Relaxed crystal structures

TaWC (P3m1), relaxed in r2SCAN:
{"group": "P3m1", "cell": {"a": 3.088, "c": 4.757}, "sites": [["Ta", "1b", "1/3", "2/3", 0.265], ["W", "1c", "2/3", "1/3", 0.7597], ["C", "1a", 0, 0, 0.004]]}
